Relaxed surfaces of Ca2WO5 (P21/c)

Miller indices refer to the conventional cell with roughly a = 7.4 Å, b = 5.3 Å, c = 11.1 Å, beta = 109.1°. A slab's termination, or an adsorbate's site, needn't be the most stable one. Unless it was free, the lattice is the bulk crystal's, which may come from another functional.

A (21-1) slab (32 Ca, 80 O and 16 W atoms), relaxed in r2SCAN:
128
Lattice="12.2598 0 0 -5.5068 11.0181 0 0 0 26.8739" pbc="T T F"
O -0.692 8.917 7.574
O -1.017 6.033 7.694
O 7.652 0.427 7.847
O 2.105 3.382 7.763
O -0.38 1.743 7.864
O 3.013 7.174 7.901
O -3.292 7.498 8.132
O 2.177 0.571 8.3
O 7.913 3.533 8.311
O 5.872 8.56 8.42
Ca 1.596 9.084 8.389
W -1.452 7.601 8.547
O 5.58 2.039 8.632
Ca 10.395 3.491 8.581
Ca 1.05 5.475 8.587
O 5.329 5.861 8.627
W 1.226 2.126 8.713
W 7.414 1.863 8.892
Ca 7.64 5.788 8.927
W 4.48 7.488 8.928
Ca 4.943 10.918 8.899
Ca -1.169 10.96 8.908
Ca 4.067 3.818 9.067
Ca -4.182 9.424 9.05
O 3.553 9.152 9.436
O 9.311 1.678 9.498
O 0.076 3.616 9.561
O 0.089 7.331 9.672
O -2.088 8.912 9.885
O 0.232 0.469 10.02
O -2.388 5.696 9.959
O 2.641 5.37 10.2
O 0.865 10.299 10.157
O 2.187 2.416 10.31
O 7.067 1.75 10.742
O 4.536 7.155 10.784
O 4.229 0.346 11.1
O 4.603 4.09 11.257
O 7.557 5.762 11.312
O 7.483 9.267 11.388
O 5.036 10.413 11.526
W 9.491 5.498 11.705
Ca 3.295 8.99 11.686
W 0.039 0.006 11.757
W 5.983 0.066 11.786
Ca 9.246 1.457 11.793
Ca 0.47 3.506 11.769
O 9.059 3.734 11.782
W 3.441 5.494 11.869
Ca -0.024 7.344 11.999
Ca 6.682 3.669 12.068
Ca -2.522 9.54 12.08
Ca 3.404 2.086 12.191
Ca 6.383 7.454 12.232
O -0.726 1.637 12.347
O -0.962 5.25 12.291
O 2.242 6.953 12.374
O -2.758 7.212 12.479
O 2.209 10.806 12.537
O 1.684 0.426 12.556
O -0.139 9.59 12.702
O 5.643 1.599 12.841
O 2.489 4.288 12.887
O 4.722 6.004 13.107
O 4.309 8.688 13.767
O 8.895 2.074 14.032
O 6.542 10.404 13.987
O 9.17 5.101 14.172
O 0.595 3.247 14.318
O 6.823 3.886 14.337
O -0.47 7.48 14.395
O 3.004 2.037 14.527
O 6.789 7.739 14.5
Ca 2.648 7.237 14.642
O -2.267 9.442 14.582
Ca 11.134 1.587 14.683
Ca 7.856 0.005 14.806
Ca -0.706 5.152 14.793
Ca -3.204 7.347 14.875
W 5.59 9.198 15.005
Ca 1.808 0.168 15.105
Ca 5.292 2.217 15.08
W 8.555 3.607 15.088
W 2.239 3.668 15.117
O -0.028 10.958 15.092
Ca 5.737 5.701 15.188
W -0.46 9.194 15.169
O 3.995 4.279 15.348
O 1.549 5.425 15.486
O 1.474 8.93 15.562
O 4.428 10.602 15.617
O 10.309 3.327 15.774
O 7.471 1.923 16.131
O 4.495 7.537 16.09
O 0.091 1.257 16.564
O 8.166 4.392 16.717
O 6.39 9.322 16.674
O 2.046 3.205 16.854
O -0.841 8.996 16.915
O -1.14 5.779 16.989
O -3.318 7.361 17.202
O 2.203 0.058 17.313
O 5.227 1.996 17.376
O 5.478 5.54 17.438
Ca 0.954 5.267 17.824
Ca 4.964 10.874 17.807
W 4.551 7.204 17.945
Ca 1.392 8.903 17.947
W 7.124 1.81 17.981
Ca 10.2 3.732 17.966
Ca 4.088 3.774 17.975
W 1.052 1.548 18.161
O 8.958 1.635 18.242
O 3.703 8.831 18.247
Ca 4.143 0.182 18.293
W -1.777 7.091 18.327
Ca -4.279 9.216 18.287
Ca 7.435 5.608 18.484
O 3.159 6.132 18.454
O 6.625 0.141 18.563
O 0.102 3.103 18.574
O 0.063 7.194 18.742
O 2.659 1.93 19.01
O 6.886 3.247 19.027
O 6.018 7.517 18.973
O 0.173 0.292 19.111
O -2.212 8.658 19.18
O -2.537 5.775 19.3
